Relaxed structures from a DFT study of SiHCl2 adsorbed on Ni/Si-terminated NiSi(111) precovered with 1.9 acac per nm²

They can include metastable forms and reference structures, such as a clean host or a free molecule. Learned potentials proposed many of the starting structures, and made any amorphous part.

A slab (C15Cl2H22Ni56O6Si65), relaxed in rev-vdW-DF2 with the first 68 atoms held:
166
Lattice="12.7812 0 0 -2.3901 12.0786 0 0 0 25" pbc="T T F"
Si 12.391 1.375 6
Si 5.402 4.395 6
Si 11.195 7.415 6
Si 4.207 10.434 6
Ni 7.761 0.351 6.214
Ni 0.773 3.371 6.214
Ni 6.566 6.391 6.214
Ni -0.422 9.41 6.214
Si 2.795 2.331 6.349
Si 8.588 5.351 6.349
Si 1.6 8.37 6.349
Si 7.393 11.39 6.349
Si 8.068 2.721 6.425
Si 1.08 5.741 6.425
Si 6.873 8.76 6.425
Si -0.115 11.78 6.425
Ni 10.09 1.681 6.56
Ni 3.102 4.701 6.56
Ni 8.895 7.721 6.56
Ni 1.907 10.74 6.56
Si 5.46 0.657 6.774
Si 11.253 3.677 6.774
Si 4.265 6.697 6.774
Si 10.058 9.716 6.774
Ni 4.741 2.824 7.511
Ni 10.534 5.844 7.511
Ni 3.546 8.863 7.511
Ni 9.339 11.883 7.511
Ni 1.213 1.257 7.78
Ni 7.007 4.277 7.78
Ni 0.018 7.296 7.78
Ni 5.811 10.316 7.78
Si 7.483 0.404 8.517
Si 0.494 3.424 8.517
Si 6.288 6.443 8.517
Si -0.701 9.463 8.517
Ni 8.646 2.4 8.731
Ni 1.658 5.42 8.731
Ni 7.451 8.439 8.731
Ni 0.463 11.459 8.731
Si 10.668 1.36 8.866
Si 3.16 1.75 8.942
Si 3.68 4.379 8.866
Si 8.953 4.77 8.942
Si 9.473 7.399 8.866
Si 1.965 7.789 8.942
Si 2.485 10.419 8.866
Si 7.758 10.809 8.942
Ni 5.182 0.71 9.077
Ni 10.975 3.73 9.077
Ni 3.987 6.749 9.077
Ni 9.78 9.769 9.077
Si 6.345 2.706 9.291
Si -0.643 5.725 9.291
Si 5.15 8.745 9.291
Si -1.838 11.765 9.291
Ni -0.167 1.853 10.028
Ni 5.627 4.873 10.028
Ni -1.362 7.892 10.028
Ni 4.432 10.912 10.028
Ni 9.087 0.286 10.296
Ni 2.099 3.305 10.296
Ni 7.892 6.325 10.296
Ni 0.903 9.345 10.296
Si 8.368 2.453 11.033
Si 1.38 5.472 11.033
Si 7.173 8.492 11.033
Si 0.185 11.512 11.033
Ni 8.332 10.507 11.246
Ni 3.733 1.449 11.264
Ni 9.522 4.478 11.275
Ni 2.55 7.497 11.257
Si 5.758 0.382 11.406
Si 11.053 0.763 11.449
Si 11.557 3.398 11.389
Si 4.057 3.796 11.411
Si 4.58 6.435 11.394
Si 9.836 6.845 11.379
Si 10.35 9.453 11.388
Si 2.854 9.838 11.432
Ni -0.926 5.74 11.531
Ni 6.074 2.712 11.557
Ni 4.875 8.77 11.566
Ni -2.097 11.79 11.556
Si 1.446 1.725 11.836
Si 7.217 4.752 11.827
Si 0.268 7.734 11.813
Si 6.055 10.785 11.826
Ni 0.738 3.886 12.574
Ni -0.525 9.94 12.589
Ni 7.655 0.921 12.678
Ni 6.444 6.979 12.692
Ni 9.952 2.337 12.797
Ni 2.969 5.368 12.764
Ni 8.765 8.395 12.805
Ni 1.733 11.377 12.799
Ni 10.328 6.407 13.53
Si 3.435 1.383 13.633
Ni 4.624 3.424 13.612
Si 9.173 4.371 13.634
Si 2.248 7.4 13.647
Si 8.079 10.446 13.632
Ni 11.673 0.403 13.66
Ni 3.349 9.463 13.652
Si 11.863 2.804 13.915
Si -0.539 5.312 13.874
Si 10.708 8.712 13.925
Si 3.648 11.777 13.947
Si 4.835 5.761 13.962
Ni -0.068 7.573 14.014
Si -1.369 11.56 14.033
Ni 1.11 1.751 14.116
Si 6.691 2.505 14.099
Ni 6.899 4.753 14.086
Si 5.446 8.556 14.107
Ni 5.735 10.79 14.066
Si 9.461 0.645 14.196
Si 2.455 3.734 14.201
Si 8.206 6.726 14.21
Si 1.114 9.657 14.21
O 6.739 1.814 15.647
C 6.274 0.451 15.733
O 5.513 7.875 15.662
O 0.479 10.16 15.693
C -0.892 10.586 15.749
C 5.041 6.516 15.758
C 10.902 9.354 15.771
O 9.341 0.799 15.889
H 0.983 1.773 15.863
O 8.111 6.857 15.909
O -0.395 7.529 16.059
C 4.957 11.537 16.136
Si 1.554 3.191 16.241
C 6.111 5.522 16.173
H 9.951 9.696 16.203
H 4.283 1.017 16.303
C 7.473 5.695 16.311
H 3.042 7.117 16.328
C 6.314 11.725 16.298
C -1.304 8.23 16.55
H 5.71 4.603 16.613
H 9.316 4.616 16.58
H 4.559 10.621 16.582
H 8.141 10.654 16.592
C 5.1 0.389 16.685
C 3.857 6.48 16.708
H 3.476 5.457 16.833
H 2.332 11.441 16.794
H 2.067 0.168 17.01
C -1.042 11.419 17.012
Cl -0.064 4.161 17.128
C 8.346 4.755 17.086
C 7.175 10.801 17.1
H -2.06 11.833 17.09
H 7.867 3.777 17.226
H 6.694 9.826 17.258
H 5.395 0.777 17.675
H 4.16 6.862 17.698
Cl 2.842 2.792 17.834
H 9.88 7.638 17.796
C 10.945 7.906 17.909
H -0.838 10.807 17.906
H 8.557 5.201 18.074
H 7.388 11.274 18.074
H -1.284 7.07 18.355
H 10.983 8.789 18.566

A slab (C15Cl2H22Ni56O6Si65), relaxed in rev-vdW-DF2 with the first 68 atoms held:
166
Lattice="12.7812 0 0 -2.3901 12.0786 0 0 0 25" pbc="T T F"
Si 12.391 1.375 6
Si 5.402 4.395 6
Si 11.195 7.415 6
Si 4.207 10.434 6
Ni 7.761 0.351 6.214
Ni 0.773 3.371 6.214
Ni 6.566 6.391 6.214
Ni -0.422 9.41 6.214
Si 2.795 2.331 6.349
Si 8.588 5.351 6.349
Si 1.6 8.37 6.349
Si 7.393 11.39 6.349
Si 8.068 2.721 6.425
Si 1.08 5.741 6.425
Si 6.873 8.76 6.425
Si -0.115 11.78 6.425
Ni 10.09 1.681 6.56
Ni 3.102 4.701 6.56
Ni 8.895 7.721 6.56
Ni 1.907 10.74 6.56
Si 5.46 0.657 6.774
Si 11.253 3.677 6.774
Si 4.265 6.697 6.774
Si 10.058 9.716 6.774
Ni 4.741 2.824 7.511
Ni 10.534 5.844 7.511
Ni 3.546 8.863 7.511
Ni 9.339 11.883 7.511
Ni 1.213 1.257 7.78
Ni 7.007 4.277 7.78
Ni 0.018 7.296 7.78
Ni 5.811 10.316 7.78
Si 7.483 0.404 8.517
Si 0.494 3.424 8.517
Si 6.288 6.443 8.517
Si -0.701 9.463 8.517
Ni 8.646 2.4 8.731
Ni 1.658 5.42 8.731
Ni 7.451 8.439 8.731
Ni 0.463 11.459 8.731
Si 10.668 1.36 8.866
Si 3.16 1.75 8.942
Si 3.68 4.379 8.866
Si 8.953 4.77 8.942
Si 9.473 7.399 8.866
Si 1.965 7.789 8.942
Si 2.485 10.419 8.866
Si 7.758 10.809 8.942
Ni 5.182 0.71 9.077
Ni 10.975 3.73 9.077
Ni 3.987 6.749 9.077
Ni 9.78 9.769 9.077
Si 6.345 2.706 9.291
Si -0.643 5.725 9.291
Si 5.15 8.745 9.291
Si -1.838 11.765 9.291
Ni -0.167 1.853 10.028
Ni 5.627 4.873 10.028
Ni -1.362 7.892 10.028
Ni 4.432 10.912 10.028
Ni 9.087 0.286 10.296
Ni 2.099 3.305 10.296
Ni 7.892 6.325 10.296
Ni 0.903 9.345 10.296
Si 8.368 2.453 11.033
Si 1.38 5.472 11.033
Si 7.173 8.492 11.033
Si 0.185 11.512 11.033
Ni 8.323 10.506 11.248
Ni 3.749 1.449 11.259
Ni 9.515 4.476 11.275
Ni 2.55 7.49 11.263
Si 5.758 0.376 11.409
Si 11.538 3.387 11.395
Si 4.047 3.792 11.442
Si 4.555 6.409 11.418
Si 9.839 6.84 11.382
Si 10.343 9.457 11.386
Si 2.855 9.832 11.433
Si 11.049 0.766 11.465
Ni -0.923 5.734 11.536
Ni 6.066 2.716 11.566
Ni 4.873 8.757 11.567
Ni -2.095 11.799 11.569
Si 1.47 1.712 11.73
Si 7.213 4.75 11.829
Si 0.273 7.727 11.817
Si 6.043 10.79 11.825
Ni 0.713 3.876 12.517
Ni -0.525 9.918 12.573
Ni 7.639 0.932 12.682
Ni 6.439 6.965 12.674
Ni 9.954 2.35 12.81
Ni 2.941 5.316 12.822
Ni 8.763 8.393 12.807
Ni 1.73 11.368 12.794
Ni 10.341 6.397 13.53
Si 3.388 1.357 13.649
Si 9.163 4.369 13.635
Si 8.055 10.443 13.631
Ni 11.655 0.386 13.67
Ni 4.549 3.422 13.656
Si 2.253 7.389 13.66
Ni 3.353 9.457 13.652
Ni 1.068 1.667 13.882
Si -0.515 5.284 13.886
Si 10.709 8.705 13.932
Si 11.891 2.776 13.963
Si 4.808 5.768 14
Ni -0.071 7.559 14.018
Si -1.37 11.532 14.016
Si 3.628 11.781 13.957
Si 6.632 2.516 14.099
Ni 6.882 4.763 14.087
Si 5.485 8.586 14.057
Ni 5.721 10.816 14.063
Si 9.451 0.664 14.202
Si 8.216 6.715 14.2
Si 1.112 9.646 14.207
Si 2.292 3.593 14.26
O 6.72 1.826 15.645
O 5.642 7.914 15.604
C 6.249 0.467 15.741
O 0.482 10.17 15.686
C -0.89 10.601 15.729
C 5.113 6.585 15.77
C 10.91 9.365 15.779
O 9.318 0.811 15.894
O 8.175 6.836 15.904
O -0.4 7.528 16.065
C 4.932 11.549 16.135
C 6.152 5.552 16.171
H 9.96 9.707 16.212
H 4.273 1.072 16.342
C 7.517 5.693 16.317
C 6.291 11.733 16.293
H 3.155 7.261 16.398
Si 1.562 3.995 16.499
H 9.335 4.573 16.583
H 5.721 4.652 16.62
C -1.291 8.247 16.562
H 4.534 10.631 16.576
H 8.125 10.673 16.591
C 5.08 0.419 16.704
H 1.994 0.314 16.833
C 4.001 6.677 16.795
H 2.292 11.478 16.806
H 1.373 5.411 16.919
C -1.051 11.515 16.934
H -2.088 11.877 17.009
Cl -0.204 3.068 17.15
C 8.37 4.736 17.09
H 3.65 5.687 17.101
C 7.153 10.806 17.091
H 7.868 3.77 17.233
H 6.678 9.826 17.233
H 5.397 0.789 17.695
H 4.385 7.192 17.693
Cl 3.033 3.211 17.778
H 9.912 7.7 17.856
C 10.984 7.952 17.938
H -0.78 10.992 17.866
H 8.595 5.178 18.077
H 7.353 11.27 18.072
H -1.25 7.114 18.384
H -1.727 8.845 18.578

A slab (C15Cl2H22Ni56O6Si65), relaxed in rev-vdW-DF2 with the first 68 atoms held:
166
Lattice="12.7812 0 0 -2.3901 12.0786 0 0 0 25" pbc="T T F"
Si 12.391 1.375 6
Si 5.402 4.395 6
Si 11.195 7.415 6
Si 4.207 10.434 6
Ni 7.761 0.351 6.214
Ni 0.773 3.371 6.214
Ni 6.566 6.391 6.214
Ni -0.422 9.41 6.214
Si 2.795 2.331 6.349
Si 8.588 5.351 6.349
Si 1.6 8.37 6.349
Si 7.393 11.39 6.349
Si 8.068 2.721 6.425
Si 1.08 5.741 6.425
Si 6.873 8.76 6.425
Si -0.115 11.78 6.425
Ni 10.09 1.681 6.56
Ni 3.102 4.701 6.56
Ni 8.895 7.721 6.56
Ni 1.907 10.74 6.56
Si 5.46 0.657 6.774
Si 11.253 3.677 6.774
Si 4.265 6.697 6.774
Si 10.058 9.716 6.774
Ni 4.741 2.824 7.511
Ni 10.534 5.844 7.511
Ni 3.546 8.863 7.511
Ni 9.339 11.883 7.511
Ni 1.213 1.257 7.78
Ni 7.007 4.277 7.78
Ni 0.018 7.296 7.78
Ni 5.811 10.316 7.78
Si 7.483 0.404 8.517
Si 0.494 3.424 8.517
Si 6.288 6.443 8.517
Si -0.701 9.463 8.517
Ni 8.646 2.4 8.731
Ni 1.658 5.42 8.731
Ni 7.451 8.439 8.731
Ni 0.463 11.459 8.731
Si 10.668 1.36 8.866
Si 3.16 1.75 8.942
Si 3.68 4.379 8.866
Si 8.953 4.77 8.942
Si 9.473 7.399 8.866
Si 1.965 7.789 8.942
Si 2.485 10.419 8.866
Si 7.758 10.809 8.942
Ni 5.182 0.71 9.077
Ni 10.975 3.73 9.077
Ni 3.987 6.749 9.077
Ni 9.78 9.769 9.077
Si 6.345 2.706 9.291
Si -0.643 5.725 9.291
Si 5.15 8.745 9.291
Si -1.838 11.765 9.291
Ni -0.167 1.853 10.028
Ni 5.627 4.873 10.028
Ni -1.362 7.892 10.028
Ni 4.432 10.912 10.028
Ni 9.087 0.286 10.296
Ni 2.099 3.305 10.296
Ni 7.892 6.325 10.296
Ni 0.903 9.345 10.296
Si 8.368 2.453 11.033
Si 1.38 5.472 11.033
Si 7.173 8.492 11.033
Si 0.185 11.512 11.033
Ni 8.325 10.507 11.242
Ni 3.747 1.446 11.255
Ni 9.521 4.473 11.276
Ni 2.548 7.491 11.264
Si 5.76 0.377 11.407
Si 11.552 3.385 11.413
Si 4.05 3.79 11.434
Si 4.555 6.41 11.415
Si 9.838 6.839 11.381
Si 10.341 9.457 11.383
Si 2.856 9.832 11.427
Si 11.049 0.767 11.467
Ni -0.926 5.731 11.535
Ni 6.071 2.713 11.559
Ni 4.873 8.757 11.565
Ni -2.095 11.8 11.57
Si 1.46 1.722 11.741
Si 7.216 4.748 11.828
Si 0.27 7.726 11.816
Si 6.047 10.787 11.823
Ni 0.721 3.888 12.554
Ni -0.527 9.921 12.57
Ni 7.646 0.927 12.681
Ni 6.441 6.964 12.675
Ni 9.96 2.353 12.813
Ni 2.945 5.315 12.825
Ni 8.756 8.391 12.802
Ni 1.73 11.364 12.792
Ni 10.329 6.404 13.532
Si 3.403 1.352 13.64
Ni 4.583 3.414 13.635
Si 9.164 4.37 13.637
Ni 3.347 9.448 13.642
Si 8.061 10.446 13.625
Ni 11.662 0.396 13.674
Si 2.236 7.379 13.659
Ni 1.07 1.685 13.901
Si -0.537 5.293 13.89
Si 10.698 8.717 13.919
Si 3.636 11.768 13.946
Si 11.885 2.797 14.004
Si 4.819 5.76 13.979
Ni -0.087 7.565 14.018
Si -1.353 11.55 14.011
Si 6.647 2.5 14.107
Ni 6.884 4.749 14.086
Si 5.475 8.576 14.064
Ni 5.729 10.805 14.06
Si 9.455 0.662 14.2
Si 8.205 6.713 14.203
Si 1.11 9.64 14.202
Si 2.365 3.582 14.261
O 5.59 7.908 15.617
C 6.258 0.436 15.732
O 6.717 1.801 15.651
O 0.476 10.159 15.679
C -0.889 10.607 15.72
C 5.07 6.571 15.753
C 10.882 9.394 15.756
O 9.324 0.798 15.894
O 8.134 6.84 15.903
O -0.438 7.568 16.054
C 4.947 11.523 16.122
C 6.109 5.55 16.175
H 9.935 9.758 16.177
H 4.267 0.987 16.322
C 7.475 5.693 16.313
H 3.112 7.281 16.323
C 6.303 11.716 16.288
Si 1.694 3.402 16.533
C -1.337 8.278 16.545
H 5.681 4.648 16.624
H 9.295 4.58 16.59
H 4.554 10.601 16.563
H 8.139 10.663 16.592
C 5.089 0.357 16.691
C 3.903 6.623 16.717
H 2.328 11.406 16.788
H 2.062 0.249 16.895
H 0.83 2.238 16.852
H 3.48 5.629 16.893
C -1.033 11.488 16.95
H -2.053 11.896 17.019
C 8.328 4.743 17.094
C 7.165 10.791 17.088
H 7.829 3.776 17.242
H 6.693 9.81 17.228
Cl 0.62 5.029 17.258
H 5.387 0.735 17.683
H 4.239 7.029 17.686
Cl 3.34 3.148 17.813
H 9.861 7.675 17.801
C 10.918 7.977 17.913
H -0.808 10.921 17.869
H 8.549 5.192 18.079
H 7.359 11.254 18.071
H -1.295 7.168 18.386
H 10.928 8.878 18.544
